Relaxed crystal structures

Zr2Rh3Si4 (Cmce), relaxed in r2SCAN:
{"group": "Cmce", "cell": {"a": 5.448, "b": 14.267, "c": 6.937}, "sites": [["Zr", "8f", 0, 0.0998, 0.401], ["Rh", "4a", 0, 0, 0], ["Rh", "8e", 0.25, 0.2691, 0.25], ["Si", "8e", 0.25, 0.4373, 0.25], ["Si", "8f", 0, 0.178, 0.0249]]}

ZrRh2Pt (P4/mmm), relaxed in r2SCAN:
{"group": "P4/mmm", "cell": {"a": 3.986, "c": 3.896}, "sites": [["Zr", "1a", 0, 0, 0], ["Pt", "1c", 0.5, 0.5, 0], ["Rh", "2e", 0, 0.5, 0.5]]}

ZrPd2Pt (Cmcm), relaxed in r2SCAN:
{"group": "Cmcm", "cell": {"a": 5.636, "b": 9.833, "c": 4.651}, "sites": [["Zr", "4c", 0, 0.33, 0.25], ["Pt", "4c", 0, 0.8339, 0.25], ["Pd", "8g", 0.2471, 0.0798, 0.25]]}

ZrPd4Pt (Cmmm), relaxed in r2SCAN:
{"group": "Cmmm", "cell": {"a": 3.995, "b": 11.788, "c": 4.018}, "sites": [["Zr", "2a", 0, 0, 0], ["Pt", "2c", 0.5, 0, 0.5], ["Pd", "4i", 0, 0.3356, 0], ["Pd", "4j", 0, 0.1678, 0.5]]}

Zr2Ir3Pt3 (Pmmm), relaxed in r2SCAN:
{"group": "Pmmm", "cell": {"a": 3.936, "b": 4.03, "c": 7.968}, "sites": [["Zr", "1a", 0, 0, 0], ["Zr", "1c", 0, 0, 0.5], ["Ir", "1f", 0.5, 0.5, 0], ["Pt", "1h", 0.5, 0.5, 0.5], ["Ir", "2s", 0.5, 0, 0.2483], ["Pt", "2r", 0, 0.5, 0.2468]]}

Zr2Ir3Pt3 (Pmmm), relaxed in PBEsol:
{"group": "Pmmm", "cell": {"a": 3.915, "b": 4.005, "c": 7.92}, "sites": [["Zr", "1a", 0, 0, 0], ["Zr", "1c", 0, 0, 0.5], ["Ir", "1f", 0.5, 0.5, 0], ["Pt", "1h", 0.5, 0.5, 0.5], ["Ir", "2s", 0.5, 0, 0.2484], ["Pt", "2r", 0, 0.5, 0.2472]]}

Zr2IrPd5 (P4/mmm), relaxed in r2SCAN:
{"group": "P4/mmm", "cell": {"a": 3.964, "c": 8.086}, "sites": [["Zr", "1a", 0, 0, 0], ["Zr", "1b", 0, 0, 0.5], ["Ir", "1c", 0.5, 0.5, 0], ["Pd", "1d", 0.5, 0.5, 0.5], ["Pd", "4i", 0, 0.5, 0.2518]]}

Zr2Ir3Pt3 (P63/mmc), relaxed in r2SCAN:
{"group": "P6_3/mmc", "cell": {"a": 5.644, "c": 9.188}, "sites": [["Zr", "2a", 0, 0, 0], ["Zr", "2c", "1/3", "2/3", 0.25], ["Ir", "6g", 0.5, 0, 0], ["Pt", "6h", 0.8273, 0.6546, 0.25]]}

Zr2Ir3Pt3 (P4mm), relaxed in r2SCAN:
{"group": "P4mm", "cell": {"a": 3.985, "c": 7.97}, "sites": [["Zr", "1a", 0, 0, 0], ["Ir", "1b", 0.5, 0.5, -0.0049], ["Ir", "2c", 0.5, 0, 0.2405], ["Zr", "1a", 0, 0, 0.4836], ["Pt", "1b", 0.5, 0.5, 0.4889], ["Pt", "2c", 0.5, 0, 0.7446]]}

Zr2Ir3Pt3 (P4mm), relaxed in r2SCAN:
{"group": "P4mm", "cell": {"a": 3.986, "c": 15.952}, "sites": [["Zr", "1a", 0, 0, 0], ["Ir", "1b", 0.5, 0.5, -0.005], ["Ir", "2c", 0.5, 0, 0.1191], ["Zr", "1a", 0, 0, 0.242], ["Ir", "1b", 0.5, 0.5, 0.2428], ["Ir", "2c", 0.5, 0, 0.3653], ["Zr", "1a", 0, 0, 0.4847], ["Pt", "1b", 0.5, 0.5, 0.4903], ["Pt", "2c", 0.5, 0, 0.6165], ["Zr", "1a", 0, 0, 0.7431], ["Pt", "1b", 0.5, 0.5, 0.7425], ["Pt", "2c", 0.5, 0, 0.8703]]}
